Relaxed surfaces of SiCu8Zn (I4/mmm)

Miller indices refer to the conventional cell with roughly a = 2.5 Å, c = 72.4 Å. A slab's termination, or an adsorbate's site, needn't be the most stable one. Unless it was free, the lattice is the bulk crystal's, which may come from another functional.

A (001) slab (16 Cu, 2 Si and 2 Zn atoms), relaxed in r2SCAN:
20
Lattice="2.6151 0 0 0 2.6151 0 0 0 46.7372" pbc="T T F"
Si 0 0 6.914
Cu 1.308 1.308 8.679
Cu 0 0 10.429
Cu 1.308 1.308 12.119
Cu 0 0 13.813
Cu 1.308 1.308 15.524
Zn 0 0 17.317
Cu 1.308 1.308 19.111
Cu 0 0 20.822
Cu 1.308 1.308 22.518
Cu 0 0 24.219
Cu 1.308 1.308 25.915
Cu 0 0 27.626
Zn 1.308 1.308 29.42
Cu 0 0 31.213
Cu 1.308 1.308 32.924
Cu 0 0 34.618
Cu 1.308 1.308 36.309
Cu 0 0 38.059
Si 1.308 1.308 39.823

A (001) slab with Cu6SiZn beyond the crystal's formula (30 Cu, 4 Si and 4 Zn atoms), relaxed in r2SCAN:
38
Lattice="2.6151 0 0 0 2.6151 0 0 0 78.5036" pbc="T T F"
Si 0 0 7.016
Cu 1.308 1.308 8.778
Cu 0 0 10.526
Cu 1.308 1.308 12.213
Cu 0 0 13.921
Zn 1.308 1.308 15.711
Cu 0 0 17.504
Cu 1.308 1.308 19.216
Cu 0 0 20.911
Cu 1.308 1.308 22.606
Cu 0 0 24.302
Cu 1.308 1.308 26.013
Zn 0 0 27.806
Cu 1.308 1.308 29.596
Cu 0 0 31.304
Cu 1.308 1.308 32.992
Cu 0 0 34.691
Cu 1.308 1.308 36.459
Si 0 0 38.063
Si 0 0 40.44
Cu 1.308 1.308 42.045
Cu 0 0 43.813
Cu 1.308 1.308 45.511
Cu 0 0 47.2
Cu 1.308 1.308 48.908
Zn 0 0 50.698
Cu 1.308 1.308 52.49
Cu 0 0 54.202
Cu 1.308 1.308 55.898
Cu 0 0 57.593
Cu 1.308 1.308 59.288
Cu 0 0 61
Zn 1.308 1.308 62.793
Cu 0 0 64.583
Cu 1.308 1.308 66.29
Cu 0 0 67.977
Cu 1.308 1.308 69.725
Si 0 0 71.488

A (001) slab with Cu18Zn2 beyond the crystal's formula (34 Cu, 2 Si and 4 Zn atoms), relaxed in r2SCAN:
40
Lattice="3.6983 0 0 0 3.6983 0 0 0 46.7372" pbc="T T F"
Cu 0 0 7.021
Si 1.849 1.849 7.103
Cu 1.849 0 8.711
Cu 0 1.849 8.712
Cu 0 0 10.434
Cu 1.849 1.849 10.42
Cu 1.849 0 12.118
Cu 0 1.849 12.118
Cu 0 0 13.819
Cu 1.849 1.849 13.81
Cu 1.849 0 15.526
Cu 0 1.849 15.526
Zn 0 0 17.324
Zn 1.849 1.849 17.318
Cu 1.849 0 19.119
Cu 0 1.849 19.116
Cu 0 0 20.827
Cu 1.849 1.849 20.829
Cu 1.849 0 22.52
Cu 0 1.849 22.519
Cu 0 0 24.217
Cu 1.849 1.849 24.219
Cu 1.849 0 25.91
Cu 0 1.849 25.908
Cu 0 0 27.618
Cu 1.849 1.849 27.621
Zn 1.849 0 29.414
Zn 0 1.849 29.419
Cu 0 0 31.212
Cu 1.849 1.849 31.212
Cu 1.849 0 32.919
Cu 0 1.849 32.928
Cu 0 0 34.62
Cu 1.849 1.849 34.619
Cu 1.849 0 36.304
Cu 0 1.849 36.318
Cu 0 0 38.026
Cu 1.849 1.849 38.025
Si 0 1.849 39.634
Cu 1.849 0 39.716

A (001) slab with Cu10Zn4 beyond the crystal's formula (26 Cu, 2 Si and 6 Zn atoms), relaxed in r2SCAN:
34
Lattice="2.6151 0 0 0 2.6151 0 0 0 71.5766" pbc="T T F"
Zn 0 0 7.003
Cu 1.308 1.308 8.757
Cu 0 0 10.469
Zn 1.308 1.308 12.258
Cu 0 0 14.048
Cu 1.308 1.308 15.76
Cu 0 0 17.456
Cu 1.308 1.308 19.15
Cu 0 0 20.843
Cu 1.308 1.308 22.552
Zn 0 0 24.341
Cu 1.308 1.308 26.13
Cu 0 0 27.836
Cu 1.308 1.308 29.525
Cu 0 0 31.222
Cu 1.308 1.308 32.992
Si 0 0 34.597
Si 0 0 36.979
Cu 1.308 1.308 38.585
Cu 0 0 40.354
Cu 1.308 1.308 42.052
Cu 0 0 43.741
Cu 1.308 1.308 45.447
Zn 0 0 47.236
Cu 1.308 1.308 49.025
Cu 0 0 50.734
Cu 1.308 1.308 52.427
Cu 0 0 54.12
Cu 1.308 1.308 55.817
Cu 0 0 57.528
Zn 1.308 1.308 59.318
Cu 0 0 61.107
Cu 1.308 1.308 62.82
Zn 0 0 64.574
